Relaxed surfaces of Cs2HfO3 (Cmce)

Miller indices refer to the conventional cell with roughly a = 6.4 Å, b = 12.7 Å, c = 14.1 Å. A slab's termination, or an adsorbate's site, needn't be the most stable one. Unless it was free, the lattice is the bulk crystal's, which may come from another functional.

A (010) slab (16 Cs, 8 Hf and 24 O atoms), relaxed in r2SCAN+rVV10:
48
Lattice="6.3915 0 0 0 14.1078 0 0 0 27.655" pbc="T T F"
Cs 3.196 8.862 8.271
Cs 0 12.3 8.271
O 0 9.095 8.822
O 3.196 12.067 8.822
Cs 3.196 0.912 9.063
Cs 0 6.142 9.063
O 0 0.757 9.644
O 3.196 6.297 9.644
O 1.598 3.527 10.196
O 4.794 3.527 10.196
Hf 0 2.401 10.613
Hf 3.196 4.653 10.613
Hf 0 9.478 10.683
Hf 3.196 11.684 10.683
O 1.598 10.581 11.144
O 4.794 10.581 11.144
O 0 7.851 11.677
O 3.196 13.311 11.677
Cs 3.196 8.037 12.261
Cs 0 13.125 12.261
O 0 2.002 12.479
O 3.196 5.052 12.479
Cs 3.196 1.923 13.094
Cs 0 5.131 13.094
Cs 0 8.977 14.561
Cs 3.196 12.184 14.561
O 3.196 9.056 15.176
O 0 12.106 15.176
Cs 0 0.983 15.394
Cs 3.196 6.071 15.394
O 3.196 0.797 15.978
O 0 6.257 15.978
O 1.598 3.527 16.511
O 4.794 3.527 16.511
Hf 3.196 2.424 16.971
Hf 0 4.63 16.971
Hf 3.196 9.455 17.042
Hf 0 11.707 17.042
O 1.598 10.581 17.459
O 4.794 10.581 17.459
O 3.196 7.811 18.011
O 0 13.351 18.011
Cs 0 7.966 18.591
Cs 3.196 13.196 18.591
O 3.196 2.041 18.833
O 0 5.013 18.833
Cs 0 1.808 19.384
Cs 3.196 5.246 19.384

A (001) slab (8 Cs, 4 Hf and 12 O atoms), relaxed in r2SCAN+rVV10:
24
Lattice="6.3915 0 0 3.1958 6.3522 0 0 0 28.8077" pbc="T T F"
Cs 6.392 1.441 8.246
O 3.196 2.087 8.275
O 3.196 5.163 9.339
Cs 6.392 5.799 9.412
Hf 3.196 3.283 9.736
O 1.599 2.821 10.853
O 4.792 2.821 10.853
Hf 6.392 3.218 11.972
O 6.392 5.067 12.454
Cs 3.196 5.633 12.551
Cs 3.196 1.625 13.381
O 6.392 2.124 13.535
O 3.196 4.228 15.273
Cs 6.392 4.727 15.427
Cs 6.392 0.72 16.257
O 3.196 1.286 16.354
Hf 3.196 3.134 16.836
O 4.795 3.531 17.955
O 7.988 3.531 17.955
Hf 6.392 3.069 19.071
Cs 3.196 0.553 19.395
O 6.392 1.19 19.468
O 6.392 4.265 20.533
Cs 3.196 4.911 20.561

A (101) slab (32 Cs, 16 Hf and 48 O atoms), relaxed in r2SCAN+rVV10:
96
Lattice="12.7044 0 0 0 15.4881 0 0 0 27.0994" pbc="T T F"
Hf 3.064 6.154 8.219
Hf 9.64 13.898 8.219
O 4.28 4.857 8.744
O 1.376 5.584 8.71
Cs 7.27 5.766 8.747
O 8.424 12.601 8.744
O 11.328 13.328 8.71
Cs 5.434 13.51 8.747
Cs 11.117 5.081 8.853
Cs 1.587 12.825 8.853
O 9.2 0.045 9.161
O 9.6 7.66 9.239
O 3.504 7.789 9.161
O 3.104 15.404 9.239
Cs 1.558 2.653 9.453
Cs 11.147 10.397 9.453
O 8.461 3.241 9.593
O 4.244 10.985 9.593
O 11.397 2.318 10.007
O 1.307 10.062 10.007
Hf 9.582 1.8 10.137
Cs 5.608 2.272 10.057
Hf 3.123 9.544 10.137
Cs 7.096 10.016 10.057
Hf 9.439 7.459 11.131
Hf 3.266 15.203 11.131
Cs 0.725 7.009 11.416
O 7.573 7.033 11.44
O 5.131 14.777 11.44
Cs 11.979 14.753 11.416
O 10.604 6.021 11.693
Cs 4.707 6.225 11.725
O 2.101 13.765 11.693
Cs 7.998 13.969 11.725
O 2.726 1.458 12.023
O 9.978 9.202 12.023
O 9.231 1.419 12.064
O 3.473 9.163 12.064
O 2.139 4.538 12.514
O 10.566 12.282 12.514
Cs 7.985 4.339 12.584
Cs 4.719 12.083 12.584
O 5.049 3.469 12.8
Cs 12.002 3.577 12.809
O 7.656 11.213 12.8
Cs 0.702 11.321 12.809
Hf 3.204 3.068 13.083
Hf 9.501 10.812 13.083
Hf 9.556 1.058 14.016
Hf 3.149 8.802 14.016
Cs 5.65 0.548 14.29
O 11.401 0.656 14.299
Cs 7.054 8.292 14.29
O 1.304 8.4 14.299
Cs 11.072 7.53 14.515
Cs 1.633 15.275 14.515
O 4.213 7.331 14.585
O 8.491 15.076 14.585
O 2.879 2.706 15.036
O 9.825 10.45 15.036
O 9.078 2.667 15.076
O 3.626 10.411 15.076
Cs 1.646 5.644 15.374
O 8.453 5.848 15.406
Cs 11.059 13.388 15.374
O 4.251 13.592 15.406
O 11.483 4.836 15.66
Cs 5.627 4.861 15.683
O 1.221 12.58 15.66
Cs 7.078 12.605 15.683
Hf 9.618 4.41 15.968
Hf 3.087 12.154 15.968
Cs 11.96 1.853 17.042
Hf 3.229 2.325 16.963
Cs 0.744 9.597 17.042
Hf 9.475 10.069 16.963
O 5.045 1.808 17.093
O 7.659 9.552 17.093
O 2.109 0.884 17.506
O 10.596 8.628 17.506
Cs 7.91 1.472 17.646
Cs 4.794 9.216 17.646
O 2.848 4.08 17.938
O 9.457 4.21 17.861
O 9.856 11.824 17.938
O 3.248 11.954 17.861
Cs 7.94 6.788 18.247
Cs 4.765 14.533 18.247
Cs 11.786 6.103 18.352
O 4.976 6.285 18.389
O 2.072 7.013 18.355
Cs 0.918 13.847 18.352
O 7.729 14.029 18.389
O 10.632 14.757 18.355
Hf 3.288 5.715 18.881
Hf 9.416 13.459 18.881

A (203) slab (32 Cs, 16 Hf and 48 O atoms), relaxed in r2SCAN+rVV10:
96
Lattice="12.7044 0 0 -6.3522 17.0572 0 0 0 27.0152" pbc="T T F"
Hf 3.267 13.178 8.226
Cs 1.395 0.328 8.676
O 4.962 12.714 8.8
Cs -0.921 12.876 8.817
O 8.477 1.082 8.929
O 2.809 14.938 8.887
O 2.059 11.979 8.967
O -3.295 14.86 8.961
Cs 7.917 12.251 9.051
Cs 5.867 0.068 9.54
O 11.503 0.144 9.494
Hf 9.412 5.744 9.52
Hf 3.287 16.812 9.578
Cs 0.884 5.355 10.134
O -2.749 7.505 10.119
Cs 4.794 9.968 10.053
O 7.711 5.421 10.164
O -2.12 10.672 10.233
Cs 4.776 4.714 10.253
O 3.2 7.285 10.312
O 10.559 4.583 10.391
Cs 0.742 9.666 10.691
O 7.662 9.773 10.698
Hf -3.228 9.299 10.946
Hf -3.084 14.994 10.857
O 2.126 2.93 11.202
O -1.215 14.62 11.22
Cs 5.608 14.565 11.248
Cs 8.016 2.754 11.37
O -3.583 16.892 11.383
O 2.844 16.733 11.522
O 5.058 1.994 11.685
O -4.256 13.704 11.688
Cs 1.653 13.847 11.679
Cs -0.716 2.063 11.793
Hf 3.227 1.636 12.081
Hf 3.099 7.358 12.221
O 1.237 7.02 12.631
Cs 7.034 7.045 12.638
O 4.215 12.331 12.672
O 3.707 9.193 12.85
O 4.236 5.964 12.928
Cs -1.65 6.295 12.943
O -2.943 9.164 12.932
Cs -1.614 12.168 12.878
O 1.319 11.287 13.17
Cs 7.065 11.474 13.196
Hf 3.173 10.988 13.527
Hf 3.179 16.847 13.489
Cs -0.713 16.361 13.819
O 5.033 16.547 13.846
O 2.943 1.614 14.083
Cs 1.65 4.483 14.072
O 8.468 4.813 14.087
Cs -4.738 15.667 14.137
O 8.997 1.585 14.165
O 2.137 15.503 14.343
Cs 5.671 3.732 14.378
O -1.237 3.758 14.384
Hf 9.605 3.42 14.795
Hf -3.227 9.141 14.934
Cs 0.716 8.715 15.222
O 7.646 8.784 15.33
Cs 4.7 13.988 15.336
O -2.096 14.131 15.327
O 3.508 11.102 15.493
Cs 4.688 8.024 15.645
O -2.769 10.943 15.632
O -2.126 7.848 15.813
O 7.567 13.214 15.796
Cs 0.744 13.27 15.767
Hf 3.228 1.478 16.069
Hf -3.268 12.841 16.158
O 5.043 1.004 16.318
Cs 11.962 1.111 16.324
O 2.146 6.194 16.625
O 9.505 3.493 16.703
O 2.12 0.106 16.782
Cs 7.928 6.064 16.762
O 2.749 3.272 16.896
Cs -0.884 5.423 16.882
O 4.993 5.356 16.851
Cs 7.91 0.81 16.963
Hf 3.065 11.023 17.437
Hf 3.292 5.033 17.495
O 1.201 10.634 17.521
Cs 6.837 10.709 17.475
Cs -1.565 15.584 17.964
O 4.293 15.855 18.049
O 4.228 9.696 18.087
O 3.543 12.897 18.129
O -3.057 12.975 18.054
Cs -5.431 14.959 18.199
O 1.39 15.121 18.216
Cs -1.395 10.449 18.34
Hf 3.085 14.657 18.789

A (112) slab (24 Cs, 12 Hf and 36 O atoms), relaxed in r2SCAN+rVV10 with the first 28 atoms held:
72
Lattice="7.1108 0 0 -1.3657 18.1503 0 0 0 29.9612" pbc="T T F"
O 4.58 1.148 12.628
Cs 4.232 4.329 12.677
Cs 1.372 6.826 12.847
O 1.024 10.007 12.895
Cs 0.727 2.522 13.548
Cs 5.036 16.316 13.695
Cs 2.808 12.513 13.777
O 0.462 14.705 14.032
O 5.393 10.978 14.208
O 3.957 6.725 14.438
Hf 4.233 1.003 14.588
Hf -0.066 10.097 14.564
O 6.578 5.035 14.767
O 1.778 17.502 14.847
O -0.412 8.211 15.114
O 3.264 2.528 15.194
Hf 5.609 6.56 15.374
Hf 1.431 15.616 15.397
O 5.885 0.838 15.523
O 3.083 14.735 15.754
O 0.904 11.008 15.929
Cs 5.668 13.2 16.184
Cs 3.44 9.397 16.266
Cs 2.004 5.041 16.413
Cs 1.359 0.737 17.115
O 0.341 15.706 17.066
Cs 5.61 3.234 17.285
O 5.263 6.415 17.333
Cs -0.214 7.832 8.428
O 0.636 5.06 8.466
Cs 3.246 5.958 9.24
Cs 5.466 16.239 9.295
Cs 2.264 1.962 9.512
O 4.626 0.015 9.74
Hf 2.483 13.601 9.91
O 0.827 14.417 10.006
Hf -0.092 4.614 10.166
O -0.38 10.237 10.153
O 5.825 2.956 10.255
O 2.165 8.518 10.303
O 2.38 11.838 10.671
O 6.014 6.161 10.755
Hf 5.636 1.099 10.916
Hf 1.326 10.11 10.924
O 3.657 14.552 10.999
O 0.229 0.221 11.139
O 1.498 4.322 11.258
Cs 1.411 16.808 11.714
Cs 6.127 12.811 11.786
Cs 4.817 8.622 11.878
Cs 3.659 17.091 18.083
Cs -0.045 8.905 18.247
Cs 2.349 12.902 18.175
O 1.234 3.241 18.703
O 2.502 7.342 18.822
Hf 4.206 6.464 19.046
O 4.82 11.161 18.963
Hf 0.039 15.603 19.038
O 3.828 1.401 19.206
O -1.015 13.875 19.29
O 4.017 4.607 19.706
O -0.799 17.195 19.658
Hf 2.823 2.949 19.795
O 1.746 15.476 19.809
O 0.539 11.295 19.955
Hf 5.993 12.112 20.052
O 5.216 7.548 20.221
Cs 0.467 5.6 20.449
Cs 6.596 1.605 20.722
Cs 3.011 9.474 20.667
O 2.095 2.503 21.495
Cs 1.579 17.881 21.533

A (313) slab (48 Cs, 24 Hf and 72 O atoms), relaxed in r2SCAN+rVV10 with the first 54 atoms held:
144
Lattice="15.4881 0 0 -1.3188 19.2776 0 0 0 28.8846" pbc="T T F"
Cs 2.083 13.238 12.224
O 7.121 3.355 12.494
O 8.129 6.324 12.502
O 9.659 10.63 12.546
O 10.667 13.599 12.554
Cs 0.217 3.716 12.824
O 14.865 0.798 12.884
O 5.022 5.715 12.946
Hf 11.086 11.8 13.021
Hf 13.127 18.219 12.976
O 12.766 4.959 13.061
O 1.915 6.429 13.187
Cs 2.863 9.301 13.183
Cs 7.961 0.552 13.307
Cs 10.607 7.888 13.399
Cs 5.862 15.785 13.567
Cs 9.827 3.844 13.659
Cs 13.606 14.372 13.783
O -0.934 17.244 13.779
Hf 5.383 11.873 13.945
O 3.703 18.714 13.905
Hf 3.342 5.454 13.991
O 11.447 17.958 14.02
Cs 2.083 0.679 14.142
O 2.923 3.597 14.082
O 5.802 10.074 14.412
O 6.81 13.043 14.42
O 10.667 1.041 14.473
O 8.34 17.349 14.464
Cs 14.387 10.435 14.742
O 13.546 7.517 14.803
Hf 13.127 5.661 14.894
O 3.703 12.434 14.864
Hf 9.768 18.519 14.939
O 11.447 11.678 14.98
O 0.596 13.148 15.106
Cs 1.544 16.02 15.101
Cs 6.643 7.271 15.226
Cs 9.288 14.607 15.317
Cs 5.862 3.227 15.486
Cs 8.508 10.563 15.577
Cs 13.606 1.814 15.701
O 14.554 4.685 15.697
O 3.703 6.155 15.823
O 11.447 5.399 15.939
Hf 2.024 12.173 15.909
Hf 4.064 18.592 15.864
O 1.604 10.316 16
Cs 0.764 7.398 16.061
O 6.81 0.485 16.339
O 4.483 16.793 16.33
O 8.34 4.79 16.383
O 9.349 7.76 16.391
Cs 13.068 17.154 16.661
Hf 8.188 10.913 8.267
O 8.68 9.224 8.817
O 9.527 12.06 8.831
Cs 1.371 9.949 8.997
Hf 0.267 4.891 9.137
O 6.556 11.398 9.198
O 14.04 11.142 9.348
O 0.855 6.626 9.353
O 3.409 12.273 9.411
Cs 9.139 6.428 9.52
Cs 12.07 13.532 9.571
Cs 4.272 14.887 9.682
O 1.544 3.737 9.841
Cs 11.541 9.591 9.776
Cs 8.389 2.709 9.972
O 6.512 5.101 10.09
Hf 6.705 17.85 10.055
O 14.133 4.616 10.161
Cs 3.715 6.624 10.184
Hf 4.774 11.219 10.177
Cs 0.646 0.751 10.261
O 4.157 9.448 10.418
O 7.036 16.112 10.599
O 8.088 18.924 10.644
O 10.96 3.881 10.688
O 11.839 6.854 10.761
O 5.07 18.458 10.905
Cs 0.032 16.265 10.96
Hf 12.384 5.082 11.103
Hf 14.465 11.615 11.143
O 12.858 17.626 11.159
Cs 4.126 2.736 11.306
O -0.726 13.527 11.279
O 1.897 19.102 11.32
Cs 8.026 13.14 11.367
Cs 11.954 1.215 11.639
Cs 7.242 9.056 11.72
Cs 10.045 16.451 11.701
O 0.468 10.565 11.809
Cs 14.953 7.724 11.883
O 3.02 16.267 11.925
Hf 6.699 5.157 12.001
O 5.114 12.039 11.969
Hf 3.372 18.133 12.007
O 12.756 11.2 12.15
O 2.394 19.192 16.735
Hf 9.771 5.958 16.883
Hf 11.778 12.259 16.877
O 10.037 18.353 16.915
Cs 1.516 3.391 17.002
O 12.13 14.125 16.96
O 0.514 0.549 17.075
Cs 9.228 2.058 17.165
Cs 4.516 9.9 17.246
Cs 5.105 13.941 17.183
Cs 7.124 17.252 17.518
Cs 12.344 8.379 17.579
O 13.254 11.29 17.565
O 0.388 16.865 17.606
O 2.293 12.766 17.725
Hf 0.686 18.777 17.742
Hf 4.085 6.032 17.782
Cs -0.369 14.127 17.925
O 10.08 11.934 17.98
O 4.631 4.26 18.123
O 5.509 7.233 18.196
O 7.063 11.468 18.24
O 8.115 14.28 18.285
O 12.313 1.667 18.467
Cs 0.335 10.363 18.623
Cs 12.754 4.49 18.701
O 2.336 6.498 18.723
Hf 10.376 19.173 18.707
O 9.958 6.014 18.795
Hf 8.445 12.542 18.83
Cs 8.08 8.406 18.912
O 14.926 7.378 19.043
Cs 4.928 1.524 19.109
Cs 10.879 15.505 19.203
Cs 3.08 16.86 19.314
Cs 7.33 4.686 19.365
O 0.126 4.489 19.532
O 11.742 18.119 19.473
O 1.111 19.25 19.536
Hf 0.714 6.223 19.748
O 8.594 18.995 19.687
Cs 15.099 1.166 19.888
O 7.79 1.89 20.068
O 5.624 18.332 20.054
Hf 8.281 0.201 20.618

A (131) slab (32 Cs, 16 Hf and 48 O atoms), relaxed in r2SCAN+rVV10:
96
Lattice="11.5007 0 0 5.3282 14.5428 0 0 0 31.4343" pbc="T T F"
Cs 11.793 1.837 8.435
Hf 7.026 11.791 8.959
O 6.211 13.45 8.958
O 5.717 10.387 9.16
O 3.847 7.591 9.355
O 11.854 4.411 9.818
Cs 14.89 13.028 9.948
O 3.037 2.753 10.241
Cs 12.591 7.242 10.181
Hf 4.596 9.05 10.252
O 9.626 1.38 10.525
Cs 4.927 5.153 10.49
O 8.124 11.726 10.456
Cs 9.19 4.475 10.78
Cs 8.455 8.848 10.977
Hf 1.64 3.747 11.09
O 14.644 10.104 11.13
Cs 2.561 0.121 11.366
Cs 6.505 0.86 11.625
O 5.734 8.329 11.61
O 2.405 5.202 12.127
O 12.718 12.485 12.138
Hf 10.543 1.269 12.195
O 12.187 2.379 12.248
O 9.968 6.774 12.516
Hf 13.314 10.709 12.492
O 16.361 14.003 12.55
O 11.785 9.406 12.584
O 6.82 3.699 12.898
Cs 5.666 11.227 13.006
Cs 9.855 12.029 13.242
O 9.364 1.956 13.646
Cs 7.055 6.561 13.743
Hf 10.714 8.106 13.659
Cs 3.187 7.542 13.792
O 4.249 0.351 13.876
Cs 3.858 3.552 14.143
O 14.216 10.72 14.171
Cs 11.338 4.465 14.315
Hf 7.81 2.967 14.359
O 9.195 9.171 14.414
Cs 14.022 13.651 14.724
Cs 1.181 0.025 15.085
O 11.744 7.329 15.056
O 6.715 1.641 15.373
Hf 5.168 0.395 15.546
O 8.433 4.335 15.529
O 7.385 11.605 15.46
O 4.757 5.923 15.906
Hf 8.021 9.863 15.888
O 11.133 13.195 15.974
O 6.475 8.617 16.061
Cs 12.009 10.233 16.349
O 1.446 2.929 16.378
Cs 4.495 11.15 16.71
O 3.995 1.087 17.02
Cs 13.352 5.793 17.119
Hf 5.379 7.291 17.075
Cs 9.331 6.706 17.291
O 15.803 14.081 17.263
Cs 10.003 2.716 17.642
O 8.94 9.907 17.558
Cs 6.135 3.697 17.691
Hf 2.476 2.152 17.775
O 3.825 8.302 17.788
Cs 8.663 12.772 18.193
Cs 12.851 13.574 18.428
O 6.37 6.559 18.536
O 1.404 0.852 18.851
O 3.222 3.484 18.918
O 13.657 10.798 18.885
Hf 5.203 14.092 18.943
O 12.503 7.879 19.186
Hf 14.147 8.989 19.239
O 10.785 5.056 19.308
O 5.8 12.315 19.296
O 7.455 1.929 19.824
Cs 6.685 9.398 19.81
Cs 10.629 10.137 20.068
O 10.046 0.154 20.304
Hf 11.549 6.511 20.344
Cs 4.735 1.41 20.458
Cs 3.999 5.783 20.654
Cs 8.262 5.105 20.944
O 3.563 8.878 20.909
O 10.394 13.075 20.979
Hf 8.593 1.208 21.183
O 10.153 7.505 21.193
Cs 12.1 3.016 21.253
Cs 15.128 11.773 21.487
O 12.836 5.847 21.616
O 9.343 2.667 22.079
O 12.801 14.414 22.274
O 12.307 11.351 22.477
Hf 11.491 13.009 22.475
Cs 12.898 8.421 22.999

A (102) slab (40 Cs, 20 Hf and 60 O atoms), relaxed in r2SCAN+rVV10:
120
Lattice="12.7044 0 0 0 19.0378 0 0 0 27.0929" pbc="T T F"
Cs 1.399 0.751 8.298
Hf 9.435 6.21 8.348
Cs 4.953 10.27 8.298
Hf 9.621 15.729 8.348
O 8.519 1.717 8.448
O 10.537 11.236 8.448
O 9.969 8.052 8.608
O 9.088 17.571 8.608
O 3.269 7.843 8.947
O 3.083 17.362 8.947
Cs 0.891 5.893 9.029
O 7.73 6.014 9.039
Cs 5.461 15.412 9.029
O 11.326 15.533 9.039
O 11.515 0.773 9.135
O 7.541 10.292 9.135
Hf 9.642 0.414 9.204
Cs 5.935 0.639 9.23
Hf 9.415 9.933 9.204
Cs 0.417 10.158 9.23
Cs 4.799 5.305 9.306
Cs 1.553 14.824 9.306
O 10.588 5.226 9.413
O 8.468 14.745 9.413
O 2.124 3.73 10.553
O 4.228 13.249 10.553
Cs 8.003 3.584 10.667
Cs 11.053 13.103 10.667
Hf 3.077 8.23 10.811
Hf 3.276 17.749 10.811
O 9.173 0.509 11.149
O 2.744 0.654 11.093
O 5.055 2.822 11.084
O 9.883 10.028 11.149
O 3.608 10.173 11.093
O 1.297 12.341 11.084
Cs 11.97 2.932 11.174
O 1.209 7.924 11.231
Cs 7.067 7.942 11.243
Cs 7.087 12.451 11.174
O 5.143 17.443 11.231
Cs 11.99 17.461 11.243
Hf 3.231 2.528 11.551
Hf 3.122 12.047 11.551
Cs 11.019 7.192 11.728
Cs 8.038 16.711 11.728
O 4.23 7.024 11.783
O 2.122 16.543 11.783
O 8.489 5.829 12.976
O 10.568 15.348 12.976
Hf 9.537 0.873 13.081
Cs 1.597 5.647 13.108
Hf 9.519 10.392 13.081
Cs 4.755 15.166 13.108
O 11.385 0.59 13.45
O 7.671 10.109 13.45
O 3.007 2.751 13.546
O 9.029 2.751 13.546
Cs 5.631 5.045 13.538
O 3.345 12.27 13.546
O 10.027 12.27 13.546
Cs 0.721 14.564 13.538
Cs 5.631 0.457 13.555
O 11.385 4.912 13.643
Cs 0.721 9.976 13.555
O 7.671 14.431 13.643
Hf 9.537 4.629 14.012
Cs 4.755 9.374 13.985
Hf 9.519 14.148 14.012
Cs 1.597 18.893 13.985
O 10.568 9.191 14.117
O 8.489 18.71 14.117
O 2.122 7.997 15.309
O 4.23 17.516 15.309
Cs 8.038 7.829 15.365
Cs 11.019 17.347 15.365
Hf 3.231 2.974 15.541
Hf 3.122 12.493 15.541
Cs 11.99 7.079 15.85
Cs 7.067 16.598 15.85
Cs 11.97 2.57 15.919
O 9.173 4.993 15.943
O 5.143 7.097 15.862
Cs 7.087 12.089 15.919
O 9.883 14.511 15.943
O 1.209 16.616 15.862
O 5.055 2.68 16.009
O 2.744 4.848 16
O 1.297 12.199 16.009
O 3.608 14.367 16
Hf 3.276 6.791 16.282
Hf 3.077 16.31 16.282
Cs 8.003 1.918 16.426
Cs 11.053 11.437 16.426
O 2.124 1.772 16.54
O 4.228 11.291 16.54
O 10.588 0.276 17.679
O 8.468 9.795 17.679
Cs 4.799 0.197 17.787
Cs 1.553 9.716 17.787
Cs 5.935 4.863 17.863
Hf 9.642 5.088 17.889
Cs 0.417 14.382 17.863
Hf 9.415 14.606 17.889
O 11.515 4.729 17.958
O 7.541 14.248 17.958
O 3.083 7.177 18.146
O 11.326 9.007 18.054
Cs 5.461 9.128 18.064
O 3.269 16.696 18.146
O 7.73 18.526 18.054
Cs 0.891 18.647 18.064
O 9.088 6.969 18.485
O 9.969 16.488 18.485
O 8.519 3.785 18.645
O 10.537 13.304 18.645
Hf 9.621 8.811 18.745
Hf 9.435 18.33 18.745
Cs 1.399 4.751 18.795
Cs 4.953 14.27 18.795

A (111) slab (16 Cs, 8 Hf and 24 O atoms), relaxed in r2SCAN+rVV10 with the first 18 atoms held:
48
Lattice="7.1108 0 0 2.8725 15.2194 0 0 0 26.1499" pbc="T T F"
Cs 2.796 2.934 11.48
O 4.58 5.588 11.592
O 3.957 11.451 11.698
O 5.142 0.763 11.875
O 6.699 13.069 11.911
Cs 7.838 7.171 12.072
O 6.578 9.93 12.505
Hf 5.609 11.566 12.641
Cs 3.44 14.539 12.667
Cs 6.402 3.047 13.483
Hf 4.233 6.021 13.509
O 3.264 7.656 13.645
Cs 2.004 10.416 14.078
O 3.143 4.517 14.239
O 1.828 1.604 14.275
O 5.885 6.136 14.452
O 5.263 11.998 14.557
Cs 7.047 14.653 14.67
Hf 6.895 8.232 8.121
Cs 2.313 5.222 8.496
O 6.086 9.793 8.647
O 5.825 6.765 8.805
O 8.542 8.147 8.977
O 4.714 3.791 9.077
Cs 4.208 13.025 9.081
Cs 6.826 1.504 9.328
O 8.377 14.056 9.476
Hf 5.679 5.111 9.985
Cs 8.298 11.163 10.141
O 2.477 0.124 10.201
O 7.412 4.457 10.44
Cs 4.11 8.726 10.687
Hf 7.095 14.691 10.784
Hf 2.747 2.896 15.366
Cs 5.733 8.861 15.462
O 9.541 13.13 15.71
O 4.493 2.243 15.949
Cs 1.545 6.424 16.009
Hf 4.163 12.475 16.165
O 1.465 3.53 16.674
Cs 7.254 0.864 16.822
Cs 5.634 4.562 17.069
O 5.128 13.796 17.073
O 8.411 9.44 17.173
O 4.017 10.821 17.345
O 3.756 7.794 17.503
Cs 7.529 12.365 17.654
Hf 2.947 9.354 18.028

A (243) slab (48 Cs, 24 Hf and 72 O atoms), relaxed in r2SCAN+rVV10 with the first 60 atoms held:
144
Lattice="15.7985 0 0 2.5223 17.8451 0 0 0 29.4386" pbc="T T F"
Cs 14.991 4.24 12.332
Cs 6.713 1.905 12.434
O 2.963 9.515 12.378
O 9.709 2.486 12.707
Hf 11.545 2.999 12.69
Hf 6.572 5.943 12.685
O 8.408 6.456 12.668
O 15.96 12.792 12.674
O 4.679 13.995 12.701
Cs 11.404 7.036 12.941
Cs 3.126 4.702 13.043
O 5.416 7.547 12.951
O 6.677 16.47 12.951
O 17.677 17.272 12.997
Cs 10.924 11.042 13.122
Cs 16.041 8.029 13.253
O 12.492 15.571 13.34
Hf 3.925 8.606 13.749
Hf 14.806 11.639 13.658
O 6.24 4.673 14.067
Cs 2.691 12.216 14.154
Cs 7.808 9.203 14.285
O 1.055 2.973 14.41
Cs 15.606 15.543 14.364
O 12.054 3.775 14.456
O 13.315 12.698 14.456
Cs 7.327 13.209 14.466
O 14.053 6.25 14.705
O 2.771 7.453 14.733
O 10.324 13.789 14.739
Hf 12.159 14.302 14.722
Hf 7.187 17.246 14.717
O 9.022 17.759 14.7
Cs 9.496 0.494 14.973
O 3.509 1.005 14.983
O 4.77 9.928 14.983
O 15.769 10.73 15.029
Cs 3.74 16.005 15.075
Cs 9.016 4.5 15.154
Cs 14.133 1.487 15.285
O 10.584 9.03 15.372
Hf 12.899 5.097 15.689
Hf 2.018 2.064 15.781
O 6.854 15.977 16.099
Cs 16.582 5.674 16.186
Cs 5.9 2.661 16.317
Cs 13.698 9.001 16.396
O 17.468 14.276 16.441
O 11.408 6.156 16.488
Cs 5.42 6.667 16.497
O 12.669 15.078 16.488
Hf 5.279 10.704 16.749
O 7.115 11.217 16.731
O 14.668 17.553 16.737
O 0.863 0.911 16.765
O 8.416 7.247 16.771
Hf 10.252 7.76 16.753
Cs 10.111 11.798 17.005
O 13.861 4.188 17.061
Cs 1.833 9.463 17.106
Cs 11.102 11.377 8.383
Hf 8.014 1.29 8.545
O 4.052 4.724 8.602
O 6.802 2.79 8.711
O 9.734 1.855 8.909
O 1.387 8.387 9.006
Cs 12.684 2.234 9.063
Cs 1.637 3.206 9.216
O 8.344 11.343 9.198
Hf 15.971 7.077 9.417
Cs 7.041 17.597 9.401
O 13.809 10.983 9.55
Hf 5.268 3.773 9.653
O 7.545 0.061 9.851
Cs 3.898 7.351 9.915
Cs 9.24 4.551 10.276
O 14.56 7.904 10.435
Cs 8.687 8.827 10.43
Cs 16.855 10.936 10.354
O 15.805 17.093 10.433
O 4.835 16.173 10.48
O 4.184 2.492 10.576
O 1.059 5.893 10.555
O 11.544 9.202 10.709
Hf 13.414 9.562 10.721
Hf 8.552 12.5 10.698
O 15.227 1.794 10.75
O 10.419 13.004 10.78
O 7.292 14.099 10.85
Cs 13.318 13.656 10.9
O 6.065 5.06 10.962
Cs 17.906 14.978 11.009
O 11.922 4.182 11.243
Cs 12.964 17.567 11.17
Cs 5.283 11.337 11.392
Hf 14.169 0.424 11.652
Hf 5.838 15.141 11.713
Cs 1.969 0.857 12.159
O 8.116 11.319 12.189
Cs 9.758 15.69 12.192
O 12.625 1.362 12.539
O 13.973 10.222 12.517
O 2.85 3.481 16.922
O 4.199 12.341 16.899
O 8.708 2.384 17.25
Cs 9.588 15.858 17.247
Cs 14.855 12.846 17.28
Hf 13.508 16.407 17.725
Hf 2.655 13.279 17.786
Cs 11.541 2.365 18.047
O 4.902 9.521 18.196
Cs 6.382 13.981 18.268
Cs 17.238 16.57 18.429
Cs 3.506 0.047 18.539
O 10.759 8.643 18.477
O 12.055 17.449 18.589
O 6.405 0.699 18.659
Hf 8.272 1.203 18.741
Hf 3.41 4.141 18.718
O 5.28 4.501 18.729
O 17.395 11.909 18.688
O 15.765 7.81 18.883
O 12.64 11.211 18.863
Cs 8.137 4.876 19.008
O 2.264 5.799 19.003
O 3.541 14.455 19.005
O 14.511 15.375 18.959
Cs 15.767 2.767 19.085
Cs 7.584 9.152 19.163
Cs 12.925 6.352 19.523
O 9.279 13.642 19.587
Hf 11.556 9.93 19.786
O 3.015 2.72 19.889
Hf 16.652 6.626 20.022
Cs 12.305 13.951 20.038
O 8.48 2.36 20.241
Cs 15.187 10.497 20.223
O 15.437 5.316 20.433
Cs 4.14 11.469 20.376
O 7.09 11.848 20.529
O 10.021 10.913 20.728
O 12.772 8.979 20.837
Hf 8.81 12.413 20.894
Cs 5.722 2.326 21.056
